Relaxed structures from a DFT study of these cases:
- a Si dangling bond (backed by three C) with P in place of the Si near the interface of SiO2 on the polar faces of 4H-SiC (model 3)
- a Si dangling bond (backed by three C) near the interface of SiO2 on the polar faces of 4H-SiC (model 3)

They can include metastable forms and reference structures, such as a clean host or a free molecule. Learned potentials proposed many of the starting structures, and made any amorphous part.

A periodic cell (C91H7O62PSi118, charge -2), relaxed in r2SCAN:
279
Lattice="11.0972 0 0 -0.4268 11.089 0 -0.2774 0.1456 26.3739" pbc="T T T"
C 4.114 4.499 0.593
C 3.264 7.488 0.574
C 0.029 0.054 0.736
C 8.023 0.791 0.66
C 5.018 1.528 0.688
C 1.95 2.189 0.734
C 10.12 3.014 0.717
C 7.122 3.767 0.67
C 1.147 5.224 0.731
C 6.304 6.712 0.747
C 5.5 9.644 0.664
C 9.289 5.969 0.782
C 0.323 8.176 0.781
C 8.5 8.986 0.812
C 2.406 10.414 0.829
Si 3.703 2.756 1.222
Si 9.763 1.266 1.27
Si 6.728 2.024 1.309
Si 0.719 3.501 1.33
Si 8.841 4.243 1.318
Si 5.836 4.99 1.302
Si 2.859 5.742 1.262
Si 8.019 7.206 1.334
Si 5.002 7.94 1.296
Si 4.184 10.885 1.279
Si -0.111 6.457 1.363
Si 2.023 8.659 1.368
Si 10.22 9.45 1.401
Si 7.163 10.188 1.366
Si 1.615 0.551 1.61
C 3.718 2.762 3.149
C 9.724 1.277 3.192
C 6.723 2.022 3.19
C 0.743 3.498 3.22
C 8.85 4.237 3.205
C 5.853 4.98 3.186
C 2.879 5.731 3.17
C -0.102 6.46 3.241
C 8.012 7.215 3.218
C 5.007 7.941 3.191
C 2.037 8.664 3.249
C 7.162 10.163 3.235
C 4.164 10.888 3.187
C 10.173 9.427 3.272
C 1.611 0.545 3.397
Si 6.295 0.3 3.838
Si 8.434 2.511 3.83
Si 5.436 3.252 3.817
Si 2.456 4.001 3.819
Si 7.574 5.471 3.832
Si 4.581 6.215 3.822
Si 6.721 8.432 3.843
Si 3.348 1.048 3.879
Si 0.308 1.793 3.898
Si 10.562 4.735 3.852
Si 1.607 6.944 3.863
Si 9.724 7.695 3.873
Si 3.741 9.171 3.852
Si 0.77 9.885 3.936
Si 8.876 10.653 3.865
C 6.308 0.293 5.733
C 8.444 2.509 5.728
C 5.449 3.254 5.714
C 2.471 3.996 5.725
C 10.578 4.736 5.747
C 7.585 5.475 5.727
C 4.595 6.213 5.722
C 6.73 8.425 5.736
C 3.749 9.17 5.748
C 3.338 1.044 5.763
C 0.328 1.784 5.778
C 1.619 6.947 5.756
C 9.726 7.692 5.761
C 0.77 9.898 5.805
C 8.877 10.646 5.756
Si 5.874 4.98 6.349
Si 1.621 0.549 6.4
Si 9.72 1.283 6.382
Si 6.729 2.022 6.35
Si 3.749 2.771 6.37
Si 0.764 3.511 6.382
Si 8.868 4.24 6.357
Si 2.895 5.716 6.374
Si -0.09 6.462 6.386
Si 8.015 7.197 6.368
Si 5.022 7.933 6.369
Si 2.049 8.668 6.406
Si 10.153 9.412 6.404
Si 7.162 10.147 6.367
Si 4.178 10.892 6.381
C 6.724 2.019 8.232
C 8.873 4.245 8.237
C 5.867 4.983 8.236
C 1.61 0.55 8.29
C 9.719 1.279 8.257
C 3.736 2.771 8.255
C 0.763 3.511 8.27
C 2.887 5.72 8.266
C -0.088 6.472 8.275
C 8.016 7.201 8.252
C 5.014 7.93 8.258
C 2.041 8.67 8.294
C 10.152 9.417 8.29
C 7.159 10.14 8.251
C 4.167 10.89 8.263
Si 7.158 3.752 8.845
Si 10.994 0.055 8.929
Si 8.009 0.781 8.867
Si 5.008 1.535 8.879
Si 2.039 2.278 8.921
Si 10.148 3.003 8.882
Si 4.159 4.488 8.901
Si 1.183 5.237 8.915
Si 9.301 5.975 8.885
Si 6.31 6.707 8.878
Si 3.311 7.435 8.926
Si 0.333 8.193 8.941
Si 8.449 8.92 8.915
Si 5.448 9.655 8.886
Si 2.461 10.399 8.915
C 8 0.772 10.736
C 7.159 3.756 10.708
C -0.112 0.059 10.831
C 4.995 1.534 10.763
C 2.038 2.284 10.82
C 10.143 2.995 10.76
C 4.151 4.491 10.797
C 1.174 5.241 10.813
C 9.314 5.98 10.768
C 6.317 6.71 10.756
C 3.3 7.432 10.835
C 8.458 8.914 10.811
C 5.444 9.647 10.769
C 2.455 10.403 10.811
C 0.336 8.209 10.859
Si 6.724 2.026 11.306
Si 8.873 4.246 11.341
Si 5.883 4.983 11.35
Si 1.601 0.556 11.437
Si 9.671 1.285 11.429
Si 0.735 3.514 11.416
Si 8.029 7.175 11.434
Si 5.029 7.915 11.398
Si 7.159 10.139 11.388
Si 4.174 10.89 11.396
Si 3.753 2.778 11.477
Si 2.872 5.699 11.483
Si -0.097 6.481 11.464
Si 2.049 8.692 11.493
Si 10.144 9.431 11.508
C 6.721 2.004 13.111
C 8.902 4.252 13.161
C 5.874 4.989 13.165
C 1.601 0.575 13.323
C 9.628 1.28 13.341
C 0.71 3.522 13.297
C 8.073 7.149 13.333
C 5.04 7.885 13.272
C 7.144 10.115 13.261
C 4.19 10.881 13.28
C 3.779 2.778 13.435
C 2.854 5.679 13.442
C -0.095 6.515 13.381
C 2.085 8.715 13.438
C 10.15 9.415 13.469
Si 6.326 0.338 13.769
Si 0.238 1.791 13.834
Si 6.763 8.357 13.832
Si 3.358 1.025 13.909
Si 8.284 2.65 13.916
Si 10.508 4.763 13.886
Si 4.634 6.141 13.863
Si 5.658 3.296 13.961
Si 2.389 3.91 14.036
Si 7.559 5.276 13.989
Si 1.636 6.994 14.041
Si 3.864 9.16 13.969
Si 8.784 10.651 13.988
Si 0.802 9.978 14.068
P 9.705 7.668 14.15
C 7.175 3.691 15.158
O 6.429 0.512 15.396
O 3.417 0.846 15.54
O 0.104 1.853 15.454
O 10.287 4.822 15.531
O 4.811 5.969 15.487
O 6.715 8.265 15.465
O 4.225 9.137 15.612
O 8.468 10.676 15.633
O 2.059 3.631 15.685
O 1.756 7.171 15.69
O 1.012 10.231 15.722
H 7.182 3.697 16.241
Si 7.115 11.089 16.442
Si 1.02 2.641 16.517
Si 5.563 8.744 16.489
Si 2.397 0.164 16.585
Si 10.537 4.872 17.112
Si 4.713 6.058 17.076
Si 1.863 6.749 17.241
O 1.704 1.437 17.346
O 6.316 9.941 17.295
O 7.905 1.189 17.464
O 0.014 3.412 17.53
O 3.187 5.89 17.538
O 5.233 7.536 17.52
O 0.608 5.852 17.574
O 5.514 4.865 17.8
O 2.729 10.531 17.81
O 9.333 5.475 18.029
O 1.821 7.872 18.413
Si 7.598 1.656 18.951
O 7.039 3.171 19.019
Si 5.728 4.1 19.198
Si 9.634 6.263 19.437
O 10.505 7.651 19.436
Si 2.583 10.53 19.416
O 4.47 3.17 19.628
O 6.523 0.676 19.69
Si 0.91 8.224 19.713
O 8.991 1.594 19.781
O 1.157 9.837 19.841
O 3.832 9.614 19.922
O 8.181 6.668 20.004
O 3.069 0.935 20.064
O 5.982 5.212 20.346
O 10.424 5.176 20.366
O 5.89 7.871 20.506
Si 3.849 2.178 20.758
Si 6.777 6.549 20.782
Si 4.78 8.928 21.036
O 1.363 7.628 21.165
Si 6.276 0.597 21.301
Si 9.049 1.683 21.387
O 5.025 1.543 21.677
O 2.919 3.047 21.749
O 9.409 3.183 21.824
Si 10.353 4.489 21.824
O 5.58 10.155 21.753
O 10.123 0.653 22.001
O 7.6 1.231 21.983
O 3.823 8.111 22.038
O 2.781 5.692 22.082
Si 2.468 7.272 22.296
O 0.69 4.125 22.445
O 7.112 6.386 22.362
Si 2.293 4.248 22.626
O 9.643 5.554 22.787
O 8.728 9.636 23.247
Si 8.25 5.996 23.433
Si 9.491 11.055 23.446
O 2.011 7.6 23.849
O -0.137 11.014 24.11
O 2.704 4.186 24.202
O 8.662 7.283 24.297
Si 8.046 8.743 24.419
O 9.015 0.836 24.45
O 7.755 4.909 24.488
O 6.44 8.617 24.505
O 5.272 4.133 24.593
O 7.132 2.432 24.654
O 4.066 6.404 24.737
O 3.955 9.112 24.666
O 5.953 11.102 24.651
Si 3.913 4.823 25.111
Si 3.163 7.734 25.052
Si 7.581 0.994 25.191
Si 6.745 3.876 25.2
Si 5.377 9.675 25.191
Si 0.812 0.391 25.563
O 1.344 1.968 25.683
O 8.526 9.446 25.78
O 1.739 10.55 25.773
H 4.749 1.655 25.963
H 9.876 3.183 25.992
H 0.813 5.365 26.006
H 6.047 6.855 26.026
H 9.051 6.126 26.068
H 0.044 8.335 26.057

A periodic cell (C91H7O62PSi118), relaxed in r2SCAN:
279
Lattice="11.0972 0 0 -0.4268 11.089 0 -0.2774 0.1456 26.3739" pbc="T T T"
C 4.122 4.498 0.596
C 3.271 7.487 0.58
C 0.036 0.054 0.738
C 8.03 0.79 0.662
C 5.027 1.527 0.689
C 1.957 2.186 0.742
C 10.128 3.014 0.718
C 7.133 3.766 0.667
C 1.153 5.223 0.734
C 6.311 6.711 0.749
C 5.507 9.647 0.666
C 9.296 5.969 0.782
C 0.331 8.175 0.781
C 8.508 8.985 0.81
C 2.413 10.412 0.831
Si 3.714 2.754 1.225
Si 9.77 1.265 1.264
Si 6.736 2.029 1.299
Si 0.724 3.499 1.325
Si 8.847 4.244 1.311
Si 5.848 4.983 1.295
Si 2.864 5.741 1.256
Si 8.027 7.206 1.332
Si 5.01 7.943 1.29
Si 4.187 10.886 1.272
Si -0.106 6.458 1.357
Si 2.027 8.659 1.365
Si 10.227 9.448 1.396
Si 7.172 10.186 1.359
Si 1.623 0.546 1.61
C 9.728 1.277 3.191
C 6.726 2.022 3.19
C 3.721 2.762 3.155
C 0.746 3.499 3.219
C 8.853 4.237 3.206
C 5.858 4.981 3.185
C 2.883 5.731 3.169
C -0.098 6.46 3.242
C 8.015 7.217 3.219
C 5.008 7.942 3.188
C 7.164 10.164 3.232
C 4.168 10.889 3.189
C 2.038 8.666 3.252
C 10.176 9.426 3.274
C 1.613 0.544 3.401
Si 6.3 0.299 3.84
Si 8.438 2.509 3.828
Si 5.436 3.256 3.811
Si 2.457 4.001 3.819
Si 7.575 5.475 3.828
Si 4.582 6.216 3.823
Si 6.722 8.432 3.839
Si 3.343 1.048 3.877
Si 0.31 1.793 3.897
Si 10.564 4.736 3.851
Si 1.609 6.944 3.863
Si 9.725 7.696 3.87
Si 3.742 9.169 3.852
Si 0.766 9.886 3.937
Si 8.878 10.653 3.864
C 6.301 0.294 5.734
C 8.436 2.511 5.728
C 5.442 3.256 5.713
C 2.462 4 5.726
C 10.572 4.739 5.747
C 7.577 5.475 5.726
C 4.587 6.216 5.722
C 6.721 8.427 5.735
C 3.74 9.173 5.749
C 3.329 1.045 5.765
C 0.32 1.787 5.779
C 1.612 6.95 5.757
C 9.719 7.694 5.762
C 0.761 9.9 5.811
C 8.869 10.647 5.757
Si 6.724 2.022 6.345
Si 5.866 4.983 6.344
Si 1.611 0.553 6.4
Si 9.713 1.284 6.378
Si 3.741 2.773 6.364
Si 0.757 3.513 6.38
Si 8.863 4.242 6.351
Si 2.888 5.72 6.37
Si -0.095 6.464 6.383
Si 8.008 7.199 6.362
Si 5.014 7.935 6.366
Si 2.042 8.669 6.404
Si 10.143 9.414 6.406
Si 7.156 10.148 6.365
Si 4.172 10.893 6.378
C 6.721 2.018 8.229
C 3.734 2.772 8.249
C 8.871 4.246 8.235
C 5.863 4.984 8.232
C 8.014 7.201 8.246
C 1.606 0.553 8.294
C 9.716 1.279 8.255
C 0.762 3.512 8.271
C 2.884 5.723 8.264
C -0.09 6.474 8.274
C 5.011 7.932 8.257
C 2.037 8.674 8.295
C 10.146 9.418 8.297
C 7.157 10.139 8.254
C 4.163 10.89 8.262
Si 7.156 3.752 8.835
Si 10.989 0.056 8.928
Si 8.008 0.781 8.861
Si 5.004 1.536 8.871
Si 2.041 2.282 8.918
Si 10.146 3.002 8.874
Si 4.154 4.489 8.888
Si 1.181 5.238 8.911
Si 9.3 5.977 8.877
Si 6.309 6.711 8.867
Si 3.308 7.437 8.921
Si 0.33 8.195 8.941
Si 8.444 8.914 8.916
Si 5.445 9.656 8.883
Si 2.458 10.401 8.916
C 8.001 0.768 10.735
C 7.16 3.754 10.7
C 6.32 6.715 10.747
C 10.982 0.061 10.839
C 4.993 1.534 10.757
C 2.043 2.288 10.829
C 10.147 2.991 10.755
C 4.146 4.49 10.784
C 1.173 5.243 10.813
C 9.317 5.981 10.762
C 3.3 7.433 10.834
C 8.454 8.905 10.829
C 5.442 9.649 10.77
C 2.454 10.406 10.812
C 0.337 8.209 10.861
Si 6.721 2.021 11.286
Si 8.879 4.245 11.312
Si 5.876 4.987 11.312
Si 1.602 0.557 11.441
Si 9.667 1.288 11.426
Si 0.737 3.518 11.414
Si 8.032 7.161 11.434
Si 5.026 7.918 11.393
Si 7.154 10.136 11.389
Si 4.17 10.891 11.393
Si 3.759 2.78 11.47
Si 2.868 5.704 11.476
Si -0.094 6.484 11.462
Si 2.049 8.697 11.493
Si 10.147 9.428 11.513
C 6.715 2.001 13.098
C 8.905 4.255 13.136
C 5.861 4.998 13.132
C 1.597 0.587 13.326
C 0.705 3.53 13.296
C 5.038 7.883 13.269
C 7.14 10.112 13.267
C 4.19 10.886 13.278
C 9.616 1.291 13.354
C 2.855 5.684 13.439
C -0.094 6.518 13.383
C 8.068 7.128 13.364
C 2.082 8.725 13.433
C 3.789 2.786 13.452
C 10.146 9.423 13.471
Si 6.323 0.336 13.778
Si 0.236 1.801 13.847
Si 3.357 1.026 13.922
Si 8.285 2.652 13.865
Si 5.65 3.306 13.897
Si 10.506 4.77 13.894
Si 7.545 5.271 13.896
Si 4.629 6.146 13.87
Si 6.752 8.355 13.855
Si 2.385 3.921 14.048
Si 1.641 7.006 14.046
Si 3.859 9.164 13.969
Si 8.777 10.652 14.006
Si 0.803 9.987 14.078
P 9.717 7.679 14.157
C 7.167 3.73 15.117
O 6.444 0.555 15.395
O 3.419 0.847 15.546
O 0.087 1.874 15.46
O 10.206 4.826 15.523
O 4.844 5.942 15.482
O 6.704 8.25 15.48
O 4.226 9.146 15.602
O 8.456 10.678 15.64
O 2.047 3.642 15.682
O 1.777 7.202 15.681
O 1.011 10.244 15.722
H 7.172 3.722 16.202
Si 1.009 2.653 16.529
Si 5.547 8.745 16.502
Si 7.107 11.102 16.459
Si 2.396 0.17 16.601
Si 10.505 4.889 17.109
Si 4.703 6.046 17.08
Si 1.86 6.758 17.236
O 1.7 1.45 17.343
O 6.296 9.951 17.288
O 7.908 1.202 17.468
O -0.001 3.436 17.521
O 0.581 5.88 17.507
O 3.169 5.867 17.499
O 5.202 7.533 17.515
O 5.51 4.861 17.801
O 2.726 10.534 17.815
O 9.314 5.491 18.031
O 1.832 7.856 18.423
Si 7.605 1.666 18.964
O 7.041 3.179 19.013
Si 5.728 4.101 19.209
Si 9.627 6.269 19.449
O 10.51 7.648 19.43
Si 2.586 10.53 19.429
O 4.471 3.17 19.629
O 6.533 0.679 19.692
Si 0.911 8.22 19.721
O 9 1.607 19.783
O 1.16 9.832 19.84
O 3.839 9.615 19.922
O 8.181 6.676 20.022
O 3.07 0.937 20.067
O 5.982 5.216 20.349
O 10.427 5.17 20.354
O 5.884 7.871 20.511
Si 3.852 2.179 20.764
Si 6.773 6.553 20.794
Si 4.781 8.932 21.044
O 1.36 7.623 21.171
Si 6.283 0.599 21.305
Si 9.057 1.69 21.391
O 5.033 1.545 21.679
O 2.925 3.048 21.756
O 9.414 3.189 21.833
Si 10.359 4.494 21.82
O 5.585 10.158 21.759
O 10.134 0.659 22.002
O 7.61 1.231 21.987
O 3.818 8.125 22.05
O 2.795 5.696 22.091
Si 2.47 7.274 22.298
O 0.695 4.137 22.447
O 7.104 6.388 22.376
Si 2.297 4.251 22.625
O 9.647 5.569 22.772
O 8.738 9.638 23.25
Si 8.259 5.999 23.429
Si 9.503 11.057 23.441
O 2.014 7.596 23.858
O -0.124 11.015 24.109
O 2.709 4.188 24.207
O 8.669 7.28 24.307
Si 8.058 8.742 24.416
O 9.033 0.834 24.461
O 7.778 4.909 24.492
O 6.451 8.618 24.516
O 5.283 4.139 24.6
O 7.141 2.43 24.656
O 3.959 9.115 24.679
O 5.962 11.104 24.657
O 4.079 6.409 24.751
Si 3.168 7.734 25.046
Si 3.92 4.826 25.102
Si 7.594 0.993 25.183
Si 6.761 3.879 25.189
Si 5.385 9.676 25.184
Si 0.823 0.391 25.556
O 1.363 1.966 25.695
O 8.541 9.441 25.784
O 1.747 10.547 25.78
H 4.757 1.655 25.963
H 9.884 3.183 25.993
H 0.822 5.362 26.009
H 6.052 6.854 26.028
H 9.054 6.129 26.067
H 0.054 8.332 26.057

A periodic cell (C91H7O62PSi118, charge +1, net moment 1 μB), relaxed in r2SCAN:
279
Lattice="11.0972 0 0 -0.4268 11.089 0 -0.2774 0.1456 26.3739" pbc="T T T"
C 4.123 4.498 0.596
C 3.272 7.487 0.583
C 0.037 0.054 0.739
C 8.03 0.79 0.662
C 5.028 1.527 0.689
C 1.958 2.185 0.742
C 10.128 3.014 0.719
C 7.135 3.766 0.668
C 1.153 5.223 0.735
C 5.507 9.647 0.668
C 9.296 5.969 0.784
C 6.311 6.711 0.751
C 0.332 8.175 0.782
C 8.508 8.985 0.811
C 2.414 10.412 0.834
Si 3.715 2.754 1.221
Si 9.77 1.264 1.261
Si 6.737 2.029 1.296
Si 0.725 3.499 1.323
Si 8.847 4.244 1.308
Si 5.849 4.982 1.292
Si 2.865 5.741 1.253
Si 8.027 7.206 1.331
Si 5.01 7.943 1.289
Si 4.188 10.886 1.27
Si -0.106 6.458 1.355
Si 2.027 8.659 1.364
Si 10.227 9.448 1.393
Si 7.172 10.186 1.357
Si 1.623 0.546 1.61
C 9.728 1.277 3.192
C 6.726 2.022 3.191
C 3.721 2.762 3.157
C 0.746 3.499 3.221
C 8.853 4.237 3.208
C 5.858 4.981 3.187
C 2.883 5.73 3.171
C -0.098 6.459 3.243
C 8.015 7.217 3.221
C 5.008 7.941 3.19
C 7.163 10.164 3.233
C 4.168 10.889 3.191
C 2.038 8.666 3.255
C 10.175 9.426 3.275
C 1.613 0.544 3.403
Si 6.299 0.299 3.836
Si 8.438 2.509 3.824
Si 5.435 3.256 3.807
Si 2.458 4.001 3.816
Si 10.564 4.736 3.847
Si 7.575 5.475 3.824
Si 4.582 6.215 3.819
Si 6.722 8.432 3.835
Si 3.742 9.169 3.849
Si 3.343 1.049 3.873
Si 0.31 1.794 3.894
Si 1.61 6.944 3.859
Si 9.725 7.696 3.865
Si 0.766 9.886 3.933
Si 8.878 10.653 3.859
C 6.3 0.295 5.736
C 8.436 2.511 5.73
C 5.441 3.256 5.715
C 2.462 4 5.728
C 10.571 4.738 5.749
C 7.577 5.474 5.728
C 4.586 6.216 5.724
C 6.721 8.427 5.736
C 3.329 1.045 5.767
C 0.32 1.787 5.781
C 1.611 6.95 5.759
C 9.719 7.694 5.763
C 3.74 9.173 5.751
C 0.761 9.901 5.812
C 8.868 10.647 5.758
Si 6.722 2.022 6.341
Si 8.863 4.241 6.346
Si 5.865 4.983 6.34
Si 1.611 0.553 6.394
Si 9.712 1.284 6.373
Si 3.741 2.774 6.361
Si 0.757 3.513 6.375
Si 2.888 5.72 6.366
Si -0.095 6.463 6.375
Si 8.007 7.199 6.354
Si 5.014 7.935 6.361
Si 2.042 8.669 6.398
Si 10.143 9.415 6.396
Si 7.155 10.149 6.358
Si 4.171 10.894 6.374
C 6.72 2.018 8.232
C 8.87 4.245 8.236
C 5.862 4.984 8.236
C 8.013 7.201 8.247
C 1.606 0.554 8.298
C 9.716 1.279 8.258
C 3.733 2.772 8.253
C 0.761 3.512 8.275
C 2.884 5.723 8.267
C -0.09 6.473 8.276
C 5.01 7.932 8.259
C 2.038 8.674 8.296
C 10.145 9.418 8.297
C 7.155 10.141 8.254
C 4.162 10.891 8.264
Si 7.154 3.751 8.832
Si 10.99 0.058 8.917
Si 8.006 0.782 8.856
Si 5.003 1.536 8.869
Si 2.04 2.282 8.916
Si 10.146 3.002 8.87
Si 4.153 4.488 8.887
Si 1.182 5.237 8.903
Si 9.298 5.974 8.863
Si 6.306 6.71 8.858
Si 3.308 7.437 8.917
Si 0.333 8.195 8.925
Si 8.44 8.917 8.898
Si 5.443 9.657 8.879
Si 2.459 10.402 8.912
C 8 0.769 10.736
C 7.159 3.754 10.703
C -0.115 0.063 10.843
C 4.991 1.536 10.76
C 2.041 2.289 10.835
C 10.146 2.99 10.759
C 4.145 4.492 10.791
C 1.175 5.241 10.819
C 9.315 5.978 10.763
C 6.317 6.714 10.751
C 3.3 7.433 10.837
C 8.451 8.907 10.825
C 5.441 9.65 10.771
C 2.454 10.406 10.815
C 0.339 8.209 10.86
Si 6.718 2.021 11.285
Si 8.875 4.238 11.311
Si 5.875 4.984 11.313
Si 1.606 0.558 11.441
Si 9.662 1.289 11.424
Si 0.735 3.514 11.416
Si -0.091 6.479 11.419
Si 8.025 7.163 11.39
Si 5.024 7.922 11.391
Si 7.148 10.142 11.383
Si 4.17 10.893 11.394
Si 3.757 2.78 11.472
Si 2.872 5.705 11.48
Si 2.055 8.699 11.49
Si 10.147 9.431 11.465
C 6.713 2.001 13.1
C 8.901 4.25 13.14
C 5.864 5 13.137
C 1.594 0.585 13.33
C 0.702 3.533 13.303
C 5.043 7.883 13.269
C 7.138 10.115 13.264
C 4.189 10.888 13.283
C 9.617 1.286 13.354
C -0.095 6.519 13.386
C 8.071 7.133 13.369
C 2.088 8.726 13.437
C 3.786 2.788 13.46
C 2.852 5.687 13.45
C 10.144 9.416 13.488
Si 6.318 0.341 13.784
Si 3.358 1.027 13.932
Si 0.235 1.799 13.853
Si 8.28 2.642 13.871
Si 5.644 3.303 13.901
Si 10.495 4.751 13.908
Si 7.54 5.241 13.914
Si 4.632 6.147 13.88
P 9.717 7.684 13.902
Si 6.74 8.375 13.859
Si 3.869 9.168 13.975
Si 8.757 10.663 14.015
Si 2.382 3.92 14.063
Si 1.662 7.017 14.063
Si 0.83 9.99 14.091
C 7.165 3.716 15.127
O 6.453 0.556 15.398
O 0.077 1.87 15.462
O 10.199 4.876 15.528
O 4.859 5.945 15.485
O 6.72 8.244 15.479
O 3.414 0.842 15.553
O 4.24 9.139 15.604
O 8.458 10.669 15.644
O 2.034 3.639 15.69
O 1.742 7.209 15.694
O 1.008 10.242 15.729
H 7.164 3.702 16.212
Si 0.995 2.648 16.538
Si 5.56 8.738 16.512
Si 7.111 11.107 16.474
Si 2.395 0.17 16.618
Si 10.499 4.893 17.126
Si 4.716 6.041 17.088
O 1.689 1.447 17.349
Si 1.86 6.757 17.254
O 6.307 9.946 17.289
O 7.918 1.205 17.472
O -0.035 3.425 17.511
O 0.598 5.854 17.519
O 3.177 5.873 17.484
O 5.221 7.526 17.519
O 5.515 4.85 17.798
O 2.726 10.529 17.822
O 9.31 5.518 18.028
O 1.828 7.855 18.431
Si 7.614 1.668 18.974
O 7.051 3.181 19.008
Si 5.733 4.096 19.214
O 10.508 7.654 19.428
Si 2.589 10.531 19.442
Si 9.621 6.278 19.463
O 4.476 3.164 19.624
O 6.54 0.679 19.692
Si 0.908 8.223 19.735
O 9.011 1.609 19.787
O 1.161 9.833 19.843
O 3.842 9.615 19.922
O 8.175 6.684 20.029
O 3.071 0.94 20.065
O 5.983 5.216 20.346
O 10.422 5.168 20.347
O 5.876 7.867 20.518
Si 3.855 2.18 20.767
Si 6.768 6.552 20.805
Si 4.78 8.934 21.054
O 1.354 7.621 21.178
Si 6.288 0.599 21.309
Si 9.064 1.691 21.397
O 5.035 1.544 21.677
O 2.928 3.054 21.752
O 9.419 3.191 21.836
Si 10.361 4.497 21.82
O 5.589 10.159 21.761
O 10.137 0.657 22.004
O 7.614 1.235 21.986
O 2.8 5.701 22.093
O 3.809 8.136 22.056
Si 2.467 7.275 22.307
O 0.7 4.145 22.442
O 7.1 6.381 22.383
Si 2.301 4.255 22.625
O 9.649 5.58 22.761
O 8.737 9.636 23.252
Si 8.262 5.997 23.432
Si 9.504 11.053 23.443
O 2.009 7.596 23.865
O -0.124 11.01 24.111
O 2.713 4.188 24.206
O 8.666 7.277 24.313
Si 8.057 8.74 24.418
O 9.034 0.834 24.461
O 7.796 4.897 24.492
O 6.45 8.615 24.518
O 5.291 4.15 24.598
O 7.134 2.426 24.658
O 3.956 9.117 24.683
O 5.963 11.101 24.657
O 4.078 6.413 24.753
Si 3.166 7.736 25.048
Si 3.923 4.829 25.1
Si 7.594 0.991 25.181
Si 6.766 3.879 25.186
Si 5.385 9.675 25.183
Si 0.825 0.391 25.555
O 1.364 1.966 25.697
O 8.54 9.441 25.786
O 1.748 10.547 25.784
H 4.758 1.655 25.963
H 9.884 3.184 25.994
H 0.822 5.362 26.009
H 6.051 6.856 26.029
H 9.054 6.13 26.069
H 0.055 8.331 26.058
